Relaxed structures from a DFT study of Se on Si's site at the quadruple Shockley stacking fault (4,4) on (0001) in SiC (P63mc); 4H polytype

They can include metastable forms, forms that only their symmetry keeps from distorting, and reference structures, such as a clean host or a free molecule. Many lattices were held, and may come from another functional. Learned potentials proposed many of the starting structures, and made any amorphous part.

A periodic cell with the fault and a point defect at one site (144 C, 1 Se and 143 Si atoms), relaxed in r2SCAN:
288
Lattice="9.2277 -5.3276 0 0 10.6552 0 0 0 30.1986" pbc="T T T"
Si 4.616 -2.663 0.021
Si 7.692 -2.663 0.02
Si 0.003 0 0.019
Si 3.08 0.001 0.02
Si 6.155 0 0.026
Si 1.542 2.665 0.02
Si 4.617 2.664 0.021
Si 7.692 2.663 0.02
Si 0.003 5.327 0.021
Si 3.079 5.328 0.026
Si 6.154 5.328 0.02
Si 1.541 7.991 0.02
C 4.616 -2.664 1.912
C 7.691 -2.664 1.911
C 0.002 0 1.911
C 3.079 0 1.911
C 6.154 0 1.915
C 1.541 2.664 1.911
C 4.617 2.664 1.912
C 7.692 2.663 1.911
C 0.002 5.327 1.912
C 3.078 5.327 1.915
C 6.154 5.328 1.911
C 1.54 7.991 1.911
Si 6.153 -3.552 2.532
Si 1.54 -0.888 2.531
Si 4.616 -0.888 2.533
Si 7.692 -0.888 2.533
Si 0.002 1.776 2.531
Si 3.078 1.776 2.532
Si 6.154 1.776 2.533
Si 1.54 4.439 2.533
Si 4.616 4.44 2.533
Si 7.692 4.44 2.531
Si 0.002 7.103 2.532
Si 3.078 7.103 2.533
C 6.153 -3.552 4.417
C 1.539 -0.889 4.416
C 4.615 -0.889 4.418
C 7.691 -0.889 4.417
C 0.001 1.775 4.416
C 3.077 1.775 4.417
C 6.153 1.775 4.417
C 1.539 4.439 4.418
C 4.615 4.439 4.417
C 7.691 4.439 4.416
C 0.001 7.103 4.417
C 3.077 7.103 4.417
Si 7.691 -4.44 5.044
Si 3.076 -1.777 5.045
Si 6.153 -1.777 5.045
Si 1.539 0.887 5.044
Si 4.615 0.887 5.045
Si 7.691 0.887 5.045
Si 0.001 3.551 5.045
Si 3.077 3.551 5.045
Si 6.153 3.551 5.045
Si 1.539 6.215 5.045
Si 4.615 6.215 5.045
Si 0.001 8.879 5.044
C 6.151 -1.777 6.935
C 1.538 0.887 6.935
C 4.613 0.887 6.936
C 7.69 0.887 6.935
C 0 3.551 6.935
C 3.076 3.551 6.936
C 6.152 3.551 6.935
C 1.538 6.214 6.935
C 4.614 6.215 6.935
C 7.69 6.214 6.935
C 0 8.878 6.935
C 3.075 8.878 6.935
Si 4.613 -0.889 7.556
Si 7.69 -0.889 7.556
Si 0 1.775 7.556
Si 3.075 1.775 7.556
Si 6.151 1.775 7.556
Si 1.537 4.438 7.556
Si 4.614 4.438 7.556
Si 7.689 4.439 7.556
Si 0 7.103 7.556
Si 3.076 7.103 7.556
Si 6.152 7.102 7.556
Si 1.538 9.766 7.556
C 9.226 -3.553 9.441
C 4.612 -0.89 9.441
C 7.688 -0.889 9.441
C 3.074 1.774 9.442
C 6.15 1.775 9.441
C 9.226 1.775 9.441
C 1.536 4.438 9.441
C 4.613 4.438 9.441
C 7.689 4.438 9.441
C 3.075 7.102 9.441
C 6.151 7.102 9.441
C 1.537 9.766 9.441
Si 7.688 -2.665 10.064
Si 3.075 -0.002 10.065
Si 6.15 -0.002 10.063
Si 9.226 -0.001 10.064
Si 1.536 2.663 10.065
Si 4.612 2.662 10.064
Si 7.688 2.662 10.064
Si 3.075 5.326 10.063
Si 6.15 5.326 10.064
Si 9.226 5.326 10.064
Si 1.537 7.99 10.064
Si 4.613 7.99 10.064
C 6.149 -0.002 11.947
C 3.074 5.325 11.947
C 7.688 -2.665 11.951
C 3.075 -0.002 11.951
C 9.226 -0.001 11.95
C 1.536 2.663 11.951
C 4.611 2.661 11.95
C 7.687 2.661 11.951
C 6.149 5.325 11.951
C 9.226 5.326 11.951
C 1.537 7.989 11.951
C 4.613 7.989 11.95
Si 6.15 -1.775 12.572
Si 9.226 -1.775 12.573
Si 1.537 0.887 12.572
Si 4.613 0.885 12.573
Si 7.685 0.885 12.572
Si 6.148 3.549 12.573
Si 9.226 3.549 12.571
Si 3.074 3.552 12.573
Si 1.538 6.212 12.572
Si 4.61 6.212 12.571
Si 7.687 6.214 12.571
Si 3.076 8.876 12.573
C 6.148 -1.773 14.456
C 9.225 -1.774 14.458
C 1.538 0.888 14.457
C 4.614 0.885 14.459
C 7.683 0.883 14.456
C 6.146 3.548 14.458
C 9.225 3.546 14.456
C 3.074 3.553 14.459
C 1.539 6.21 14.456
C 4.606 6.212 14.456
C 7.684 6.216 14.456
C 3.077 8.876 14.459
Si 9.225 -3.549 15.077
Si 4.611 -0.889 15.092
Si 7.686 -0.891 15.092
Si 3.082 1.779 15.08
Si 6.15 1.773 15.092
Si 9.225 1.761 15.076
Si 1.536 4.437 15.092
Si 4.611 4.439 15.092
Si 7.683 4.435 15.076
Si 3.072 7.101 15.092
Si 6.137 7.108 15.075
Si 1.539 9.763 15.077
C 9.224 -3.548 16.966
C 4.61 -0.887 16.989
C 7.685 -0.893 16.988
C 3.087 1.782 16.966
C 6.151 1.773 16.989
C 9.224 1.752 16.956
C 1.537 4.435 16.989
C 4.612 4.44 16.989
C 7.683 4.435 16.964
C 3.069 7.101 16.988
C 6.129 7.112 16.956
C 1.54 9.762 16.966
Si 1.545 0.892 17.549
Si 9.226 3.529 17.54
Si 7.669 6.225 17.54
Si 6.146 -1.778 17.612
Si 9.225 -1.778 17.611
Si 4.612 0.888 17.614
Si 7.688 0.883 17.612
Si 3.075 3.549 17.614
Si 6.15 3.55 17.609
Si 1.533 6.211 17.613
Si 4.609 6.216 17.612
Si 3.073 8.877 17.611
C 7.583 -4.374 19.389
C 1.617 0.933 19.414
C 0.004 8.755 19.391
C 6.143 -1.774 19.506
C 9.226 -1.779 19.504
C 4.613 0.891 19.507
C 7.688 0.879 19.505
C 3.078 3.549 19.507
C 6.154 3.553 19.503
C 1.536 6.207 19.506
C 4.605 6.218 19.505
C 3.073 8.879 19.504
Si 7.684 -2.637 20.145
Si 6.149 -0.001 20.146
Si 9.227 -0.002 20.146
Si 7.67 2.644 20.144
Si 4.614 2.663 20.147
Si 3.074 5.325 20.146
Si 6.125 5.32 20.144
Se 9.206 5.316 20.059
Si 1.558 7.973 20.145
Si 4.612 7.991 20.147
Si 3.095 -0.013 20.152
Si 1.537 2.686 20.151
C 4.618 -2.664 22.032
C 7.7 -2.67 22.032
C 3.072 -0.002 22.036
C 6.156 0.002 22.032
C 1.535 2.66 22.035
C 4.616 2.665 22.031
C 7.698 2.678 22.03
C 0.003 5.33 22.031
C 3.08 5.329 22.032
C 6.169 5.327 22.03
C 1.539 8.002 22.033
C 0.015 0.007 22.436
Si 6.16 -3.552 22.664
Si 1.543 -0.885 22.739
Si 4.616 -0.888 22.667
Si 7.695 -0.889 22.665
Si 0.006 1.776 22.739
Si 3.075 1.774 22.666
Si 6.157 1.781 22.664
Si 1.54 4.44 22.666
Si 4.622 4.44 22.664
Si 7.702 4.446 22.736
Si 0.004 7.11 22.664
Si 3.078 7.107 22.666
C 6.159 -3.553 24.552
C 1.576 -0.908 24.616
C 4.622 -0.891 24.554
C 7.695 -0.882 24.553
C 0.003 1.817 24.616
C 3.076 1.775 24.552
C 6.151 1.777 24.552
C 1.54 4.446 24.554
C 4.615 4.437 24.552
C 7.663 4.423 24.613
C 0.004 7.109 24.552
C 3.085 7.103 24.553
Si 7.697 -4.439 25.203
Si 3.097 -1.785 25.216
Si 6.161 -1.775 25.184
Si 1.538 0.887 25.202
Si 4.615 0.885 25.184
Si 7.691 0.893 25.184
Si 6.141 3.544 25.212
Si 0.003 3.573 25.215
Si 3.075 3.553 25.184
Si 1.544 6.221 25.184
Si 4.62 6.213 25.184
Si 0.006 8.883 25.203
C 7.693 -4.438 27.092
C 3.093 -1.783 27.1
C 6.16 -1.775 27.079
C 1.543 0.89 27.092
C 4.616 0.885 27.078
C 7.691 0.893 27.078
C 6.143 3.546 27.098
C 0.004 3.569 27.1
C 3.076 3.553 27.078
C 1.544 6.22 27.079
C 4.62 6.212 27.079
C 0.004 8.879 27.092
Si 6.156 -3.551 27.705
Si 1.546 -0.89 27.707
Si 4.623 -0.89 27.709
Si 7.693 -0.881 27.709
Si 0.004 1.782 27.707
Si 3.08 1.777 27.704
Si 6.151 1.774 27.709
Si 1.543 4.446 27.709
Si 4.613 4.438 27.709
Si 7.69 4.438 27.707
Si 0.004 7.104 27.705
Si 3.084 7.101 27.71
C 6.153 -3.551 29.59
C 1.542 -0.888 29.592
C 4.62 -0.886 29.593
C 7.691 -0.886 29.593
C 0.003 1.778 29.592
C 3.08 1.777 29.59
C 6.154 1.773 29.593
C 1.544 4.442 29.593
C 4.614 4.441 29.593
C 7.692 4.439 29.592
C 0.003 7.102 29.59
C 3.08 7.101 29.594

A periodic cell with the fault and a point defect at one site (144 C, 1 Se and 143 Si atoms), relaxed in r2SCAN:
288
Lattice="9.2277 -5.3276 0 0 10.6552 0 0 0 30.1986" pbc="T T T"
Si 7.686 -2.667 0.009
Si 3.072 -0.003 0.009
Si 6.148 -0.004 0.01
Si 9.224 -0.003 0.009
Si 1.534 2.661 0.009
Si 4.61 2.661 0.01
Si 7.686 2.66 0.01
Si 3.072 5.325 0.01
Si 6.148 5.325 0.01
Si 9.224 5.324 0.009
Si 1.534 7.988 0.009
Si 4.61 7.988 0.009
C 7.688 -2.665 1.901
C 3.074 -0.001 1.901
C 6.15 -0.002 1.901
C 9.226 -0.001 1.901
C 1.536 2.663 1.901
C 4.612 2.662 1.901
C 7.688 2.662 1.901
C 3.074 5.326 1.901
C 6.15 5.326 1.901
C 9.226 5.326 1.901
C 1.536 7.99 1.901
C 4.612 7.99 1.901
Si 9.227 -3.553 2.525
Si 4.613 -0.889 2.525
Si 7.689 -0.889 2.525
Si 3.075 1.775 2.525
Si 6.151 1.775 2.525
Si 9.226 1.775 2.525
Si 1.537 4.439 2.525
Si 4.613 4.439 2.525
Si 7.689 4.439 2.525
Si 3.075 7.102 2.525
Si 6.151 7.102 2.525
Si 1.537 9.766 2.525
C 6.153 -3.551 4.411
C 1.539 -0.887 4.411
C 4.615 -0.887 4.411
C 7.691 -0.887 4.411
C 0.001 1.777 4.411
C 3.077 1.776 4.41
C 6.153 1.777 4.41
C 1.539 4.44 4.411
C 4.615 4.44 4.41
C 7.691 4.44 4.411
C 0.001 7.104 4.411
C 3.077 7.104 4.411
Si 7.691 -4.439 5.042
Si 3.077 -1.775 5.042
Si 6.153 -1.775 5.042
Si 1.539 0.889 5.042
Si 4.615 0.889 5.042
Si 7.691 0.889 5.042
Si 0.002 3.553 5.042
Si 3.077 3.553 5.042
Si 6.153 3.553 5.042
Si 1.539 6.217 5.042
Si 4.615 6.217 5.042
Si 0.001 8.88 5.042
C 7.693 -4.437 6.934
C 3.079 -1.773 6.933
C 6.156 -1.773 6.933
C 1.542 0.891 6.934
C 4.618 0.891 6.933
C 7.694 0.89 6.933
C 0.004 3.554 6.933
C 3.08 3.554 6.933
C 6.156 3.555 6.933
C 1.542 6.218 6.933
C 4.618 6.218 6.933
C 0.004 8.882 6.934
Si 6.156 -3.549 7.559
Si 1.542 -0.885 7.558
Si 4.618 -0.885 7.558
Si 7.694 -0.885 7.558
Si 0.004 1.779 7.558
Si 3.08 1.779 7.558
Si 6.156 1.779 7.558
Si 1.542 4.443 7.558
Si 4.618 4.443 7.558
Si 7.694 4.443 7.559
Si 0.004 7.106 7.559
Si 3.08 7.107 7.558
C 6.159 -3.547 9.445
C 1.545 -0.883 9.445
C 4.621 -0.883 9.443
C 7.698 -0.884 9.443
C 0.007 1.78 9.445
C 3.083 1.78 9.444
C 6.16 1.78 9.444
C 1.546 4.444 9.444
C 4.621 4.445 9.444
C 7.697 4.444 9.445
C 0.007 7.108 9.445
C 3.083 7.109 9.443
Si 4.621 -2.658 10.071
Si 7.698 -2.659 10.072
Si 0.008 0.005 10.072
Si 3.084 0.005 10.07
Si 6.161 0.004 10.069
Si 1.546 2.669 10.07
Si 4.622 2.669 10.069
Si 7.698 2.668 10.071
Si 0.008 5.332 10.071
Si 3.084 5.334 10.069
Si 6.16 5.333 10.071
Si 1.546 7.996 10.071
C 4.624 -2.656 11.958
C 7.701 -2.658 11.959
C 0.011 0.006 11.96
C 3.087 0.006 11.957
C 6.166 0.005 11.953
C 1.549 2.67 11.957
C 4.625 2.67 11.955
C 7.701 2.67 11.959
C 0.012 5.333 11.958
C 3.087 5.337 11.953
C 6.163 5.334 11.959
C 1.548 7.998 11.959
Si 7.701 -4.433 12.586
Si 3.087 -1.768 12.585
Si 6.163 -1.769 12.583
Si 1.55 0.895 12.584
Si 4.629 0.892 12.578
Si 7.702 0.893 12.583
Si 0.012 3.557 12.585
Si 3.088 3.563 12.577
Si 6.163 3.558 12.583
Si 1.55 6.222 12.583
Si 4.625 6.223 12.583
Si 0.012 8.886 12.586
C 7.704 -4.432 14.475
C 3.088 -1.768 14.472
C 6.165 -1.768 14.471
C 1.558 0.899 14.47
C 4.637 0.892 14.457
C 7.706 0.893 14.469
C 0.014 3.557 14.472
C 3.092 3.569 14.457
C 6.165 3.559 14.47
C 1.552 6.222 14.471
C 4.627 6.225 14.469
C 0.014 8.887 14.475
Si 6.163 -3.542 15.099
Si 1.554 -0.876 15.106
Si 4.627 -0.879 15.102
Si 7.704 -0.883 15.103
Si 0.019 1.782 15.106
Si 3.109 1.794 15.079
Si 6.169 1.782 15.1
Si 1.553 4.445 15.102
Si 7.702 4.446 15.1
Si 4.628 4.45 15.1
Si 0.015 7.107 15.099
Si 3.089 7.112 15.103
C 3.13 1.805 16.943
C 6.161 -3.541 16.995
C 1.55 -0.872 17.004
C 4.626 -0.879 16.996
C 7.704 -0.885 16.996
C 0.022 1.776 17.004
C 6.177 1.782 16.992
C 1.553 4.443 16.996
C 7.7 4.444 16.999
C 4.633 4.456 16.991
C 0.015 7.103 16.995
C 3.087 7.112 16.996
Si 7.697 -4.433 17.591
Si 3.086 -1.766 17.625
Si 6.163 -1.766 17.62
Si 1.611 0.928 17.602
Si 4.639 0.901 17.619
Si 7.703 0.887 17.625
Si 0.015 3.553 17.625
Si 3.102 3.564 17.619
Si 6.156 3.553 17.623
Si 1.553 6.217 17.621
Si 4.621 6.225 17.625
Si 0.011 8.88 17.591
C 1.856 1.07 19.388
C 3.075 -1.763 19.512
C 6.155 -1.779 19.508
C 4.681 0.885 19.506
C 7.701 0.862 19.513
C 9.178 3.421 19.497
C 0.012 3.542 19.512
C 6.144 3.546 19.511
C 3.109 3.609 19.506
C 1.538 6.217 19.508
C 4.598 6.236 19.513
C 7.553 6.235 19.497
Si 4.614 -2.656 20.139
Si 7.688 -2.638 20.146
Si 3.132 0.032 20.116
Si 6.174 -0.011 20.138
Si 1.595 2.694 20.116
Si 4.609 2.659 20.13
Si 0.009 5.321 20.139
Si 3.079 5.35 20.138
Si 1.561 7.974 20.146
Si 7.641 2.617 20.156
Si 6.088 5.306 20.156
Se 9.149 5.28 20.167
C 7.682 -2.673 22.027
C 3.067 -0.004 22.019
C 6.146 -0.013 22.028
C 9.222 -0.008 22.027
C 7.668 2.642 22.038
C 1.532 2.655 22.019
C 4.602 2.655 22.025
C 3.063 5.326 22.028
C 6.123 5.317 22.038
C 1.528 7.986 22.027
C 4.606 7.988 22.027
C 9.167 5.29 22.154
Si 9.22 -3.532 22.667
Si 4.605 -0.894 22.651
Si 7.683 -0.891 22.656
Si 3.065 1.768 22.65
Si 6.132 1.757 22.661
Si 9.213 1.764 22.656
Si 1.53 4.432 22.651
Si 4.589 4.429 22.661
Si 7.627 4.401 22.688
Si 3.072 7.096 22.656
Si 6.136 7.094 22.656
Si 1.553 9.748 22.667
C 9.219 -3.56 24.546
C 4.604 -0.896 24.54
C 7.682 -0.896 24.542
C 3.066 1.768 24.541
C 6.137 1.765 24.547
C 9.218 1.769 24.542
C 1.528 4.432 24.54
C 4.599 4.43 24.547
C 3.067 7.098 24.542
C 6.143 7.096 24.542
C 1.528 9.761 24.546
C 7.662 4.422 24.564
Si 6.143 -1.783 25.173
Si 9.219 -1.78 25.176
Si 1.532 0.883 25.174
Si 4.602 0.879 25.175
Si 7.679 0.881 25.173
Si 3.064 3.543 25.175
Si 6.129 3.537 25.189
Si 9.214 3.542 25.176
Si 1.529 6.208 25.173
Si 4.604 6.207 25.173
Si 7.676 6.205 25.176
Si 3.07 8.871 25.176
C 6.145 -1.781 27.065
C 9.22 -1.782 27.067
C 1.531 0.882 27.066
C 4.605 0.881 27.068
C 7.682 0.883 27.066
C 3.067 3.545 27.068
C 6.139 3.543 27.076
C 9.22 3.546 27.067
C 1.531 6.21 27.065
C 4.607 6.209 27.066
C 7.682 6.209 27.067
C 3.069 8.873 27.067
Si 9.221 -3.557 27.691
Si 4.607 -0.894 27.691
Si 7.683 -0.893 27.691
Si 3.069 1.77 27.692
Si 6.143 1.768 27.694
Si 9.221 1.77 27.691
Si 1.531 4.434 27.691
Si 4.604 4.434 27.694
Si 7.681 4.433 27.692
Si 3.069 7.097 27.691
Si 6.145 7.098 27.691
Si 1.531 9.762 27.691
C 9.224 -3.555 29.576
C 4.61 -0.892 29.577
C 7.686 -0.891 29.576
C 3.072 1.772 29.577
C 6.148 1.771 29.579
C 9.224 1.772 29.576
C 1.534 4.437 29.577
C 4.609 4.437 29.578
C 7.686 4.436 29.577
C 3.072 7.1 29.576
C 6.148 7.1 29.576
C 1.534 9.764 29.576

A periodic cell with the fault and a point defect at one site (144 C, 1 Se and 143 Si atoms), relaxed in r2SCAN:
288
Lattice="9.2277 -5.3276 0 0 10.6552 0 0 0 30.1986" pbc="T T T"
Si 4.616 -2.665 0.011
Si 7.691 -2.665 0.011
Si 0.002 -0.001 0.011
Si 3.078 -0.001 0.011
Si 6.154 -0.001 0.012
Si 1.54 2.663 0.011
Si 4.616 2.663 0.011
Si 7.692 2.662 0.011
Si 0.002 5.326 0.011
Si 3.078 5.326 0.012
Si 6.153 5.326 0.011
Si 1.54 7.99 0.011
C 4.615 -2.665 1.903
C 7.691 -2.665 1.902
C 0.002 -0.001 1.902
C 3.078 -0.001 1.903
C 6.153 -0.001 1.903
C 1.54 2.663 1.903
C 4.615 2.663 1.903
C 7.691 2.663 1.903
C 0.002 5.327 1.903
C 3.077 5.327 1.903
C 6.153 5.327 1.903
C 1.54 7.99 1.902
Si 6.153 -3.553 2.527
Si 1.54 -0.889 2.526
Si 4.616 -0.889 2.527
Si 7.691 -0.889 2.527
Si 0.002 1.775 2.526
Si 3.078 1.775 2.527
Si 6.153 1.775 2.527
Si 1.54 4.439 2.527
Si 4.615 4.439 2.527
Si 7.691 4.439 2.527
Si 0.002 7.102 2.527
Si 3.078 7.102 2.527
C 6.153 -3.553 4.412
C 1.54 -0.889 4.412
C 4.615 -0.889 4.412
C 7.691 -0.889 4.412
C 0.002 1.775 4.412
C 3.078 1.775 4.412
C 6.154 1.775 4.412
C 1.54 4.439 4.412
C 4.616 4.439 4.412
C 7.691 4.439 4.412
C 0.002 7.103 4.412
C 3.078 7.103 4.412
Si 7.692 -4.441 5.043
Si 3.078 -1.777 5.043
Si 6.154 -1.777 5.043
Si 1.54 0.887 5.043
Si 4.616 0.887 5.043
Si 7.692 0.887 5.043
Si 0.002 3.551 5.043
Si 3.078 3.551 5.043
Si 6.154 3.551 5.043
Si 1.54 6.215 5.043
Si 4.616 6.215 5.043
Si 0.002 8.879 5.043
C 7.692 -4.44 6.935
C 3.078 -1.776 6.934
C 6.154 -1.777 6.934
C 1.54 0.887 6.934
C 4.616 0.887 6.934
C 7.692 0.887 6.934
C 0.002 3.551 6.934
C 3.078 3.551 6.935
C 6.154 3.551 6.935
C 1.54 6.215 6.934
C 4.616 6.215 6.935
C 0.002 8.879 6.935
Si 6.154 -3.552 7.559
Si 1.54 -0.889 7.559
Si 4.616 -0.889 7.559
Si 7.692 -0.889 7.559
Si 0.002 1.775 7.559
Si 3.078 1.775 7.559
Si 6.154 1.775 7.559
Si 1.54 4.439 7.559
Si 4.616 4.439 7.559
Si 7.692 4.439 7.559
Si 0.002 7.103 7.559
Si 3.078 7.103 7.559
C 6.154 -3.552 9.445
C 1.54 -0.888 9.445
C 4.616 -0.888 9.444
C 7.692 -0.888 9.444
C 0.002 1.775 9.445
C 3.078 1.776 9.445
C 6.154 1.776 9.445
C 1.54 4.439 9.444
C 4.616 4.439 9.445
C 7.692 4.439 9.445
C 0.002 7.103 9.445
C 3.078 7.103 9.444
Si 4.616 -2.664 10.071
Si 7.692 -2.664 10.071
Si 0.002 0 10.071
Si 3.078 0 10.071
Si 6.154 -0.001 10.07
Si 1.54 2.664 10.071
Si 4.616 2.663 10.071
Si 7.692 2.663 10.071
Si 0.002 5.327 10.071
Si 3.078 5.327 10.07
Si 6.154 5.327 10.071
Si 1.54 7.991 10.071
C 4.616 -2.664 11.957
C 7.692 -2.664 11.958
C 0.002 0 11.958
C 3.078 -0.001 11.957
C 6.153 -0.001 11.956
C 1.54 2.664 11.957
C 4.616 2.663 11.958
C 7.692 2.663 11.958
C 0.002 5.327 11.957
C 3.078 5.327 11.956
C 6.154 5.327 11.958
C 1.54 7.991 11.958
Si 7.692 -4.44 12.583
Si 3.078 -1.776 12.583
Si 6.154 -1.776 12.583
Si 1.541 0.888 12.582
Si 4.616 0.887 12.584
Si 7.691 0.886 12.582
Si 0.003 3.552 12.584
Si 3.078 3.552 12.584
Si 6.154 3.551 12.584
Si 1.541 6.214 12.583
Si 4.615 6.215 12.582
Si 0.002 8.879 12.584
C 7.692 -4.439 14.471
C 3.079 -1.776 14.47
C 6.153 -1.775 14.469
C 1.543 0.889 14.466
C 4.617 0.887 14.469
C 7.69 0.885 14.467
C 0.003 3.552 14.47
C 3.078 3.552 14.469
C 6.154 3.551 14.472
C 1.541 6.214 14.469
C 4.613 6.215 14.467
C 0.003 8.878 14.471
Si 6.148 -3.55 15.094
Si 1.544 -0.884 15.098
Si 4.616 -0.887 15.103
Si 7.692 -0.89 15.102
Si 0.008 1.776 15.098
Si 3.081 1.777 15.102
Si 6.154 1.773 15.102
Si 1.541 4.438 15.103
Si 4.615 4.44 15.102
Si 7.692 4.439 15.097
Si 0.001 7.096 15.094
Si 3.077 7.103 15.102
C 1.546 -0.884 16.989
C 4.615 -0.888 16.996
C 7.691 -0.892 16.995
C 0.009 1.777 16.989
C 3.081 1.777 16.987
C 6.155 1.773 16.994
C 1.541 4.437 16.996
C 4.615 4.441 16.994
C 7.694 4.44 16.997
C -0.001 7.09 16.985
C 3.075 7.103 16.995
C 6.142 7.106 16.986
Si 7.692 -4.423 17.57
Si 3.077 -1.776 17.622
Si 6.151 -1.775 17.62
Si 1.544 0.889 17.641
Si 4.614 0.889 17.624
Si 7.687 0.881 17.624
Si 0.003 3.549 17.622
Si 3.079 3.547 17.624
Si 6.148 3.547 17.618
Si 1.54 6.211 17.62
Si 4.609 6.213 17.624
Si 0.018 8.869 17.569
C 7.576 -4.345 19.441
C 0.027 8.729 19.441
C 3.084 -1.774 19.51
C 6.144 -1.773 19.51
C 1.594 0.918 19.49
C 4.621 0.884 19.511
C 7.684 0.869 19.512
C 6.143 3.544 19.5
C 0.008 3.554 19.51
C 3.078 3.556 19.511
C 1.539 6.202 19.51
C 4.596 6.216 19.512
Si 4.615 -2.665 20.14
Si 7.692 -2.613 20.138
Si 3.065 0.008 20.132
Si 6.145 -0.003 20.139
Si 1.542 2.646 20.132
Si 7.661 2.64 20.149
Si 4.607 2.657 20.133
Si 0.002 5.325 20.14
Si 3.073 5.319 20.139
Si 6.119 5.311 20.149
Si 1.585 7.964 20.138
Se 8.824 5.092 20.308
C 4.618 -2.663 22.027
C 7.697 -2.665 22.026
C 3.088 0.001 22.026
C 6.155 -0.003 22.028
C 7.695 2.649 22.037
C 1.547 2.67 22.026
C 4.618 2.664 22.027
C 0.005 5.327 22.027
C 3.078 5.329 22.028
C 6.144 5.336 22.037
C 1.542 7.995 22.025
C 0.032 0.016 22.196
Si 6.151 -3.55 22.659
Si 1.589 -0.896 22.682
Si 4.622 -0.889 22.653
Si 7.694 -0.882 22.657
Si 0.021 1.821 22.682
Si 3.079 1.775 22.654
Si 6.152 1.769 22.66
Si 1.544 4.443 22.653
Si 4.61 4.44 22.66
Si 7.663 4.421 22.668
Si 0.003 7.098 22.659
Si 3.085 7.101 22.657
C 6.155 -3.551 24.545
C 4.616 -0.89 24.543
C 7.692 -0.887 24.543
C 3.077 1.774 24.543
C 6.151 1.774 24.546
C 1.54 4.439 24.543
C 4.614 4.436 24.546
C 0.004 7.102 24.545
C 3.08 7.102 24.543
C 0 1.782 24.559
C 7.681 4.432 24.558
C 1.545 9.76 24.559
Si 6.155 -1.776 25.176
Si 1.542 0.887 25.178
Si 4.614 0.885 25.176
Si 7.691 0.888 25.175
Si 6.148 3.547 25.184
Si 9.227 3.548 25.179
Si 0.001 3.558 25.183
Si 3.077 3.55 25.176
Si 1.542 6.215 25.176
Si 4.617 6.213 25.175
Si 7.688 6.213 25.179
Si 3.084 8.874 25.183
C 7.692 -4.441 27.07
C 3.081 -1.779 27.072
C 6.155 -1.777 27.068
C 1.54 0.887 27.069
C 4.615 0.886 27.069
C 7.692 0.887 27.068
C 6.151 3.548 27.074
C 0.002 3.554 27.072
C 3.077 3.55 27.069
C 1.541 6.215 27.068
C 4.617 6.214 27.067
C 0.002 8.878 27.07
Si 6.154 -3.553 27.693
Si 1.541 -0.89 27.693
Si 4.617 -0.889 27.694
Si 7.692 -0.888 27.694
Si 0.002 1.775 27.693
Si 3.078 1.775 27.693
Si 6.153 1.773 27.694
Si 1.541 4.44 27.694
Si 4.615 4.438 27.694
Si 7.691 4.438 27.694
Si 0.002 7.102 27.693
Si 3.079 7.101 27.694
C 6.153 -3.553 29.578
C 1.54 -0.889 29.578
C 4.616 -0.889 29.579
C 7.691 -0.889 29.579
C 0.002 1.775 29.578
C 3.078 1.775 29.578
C 6.154 1.774 29.579
C 1.54 4.439 29.579
C 4.615 4.439 29.579
C 7.691 4.438 29.579
C 0.002 7.102 29.578
C 3.078 7.102 29.579
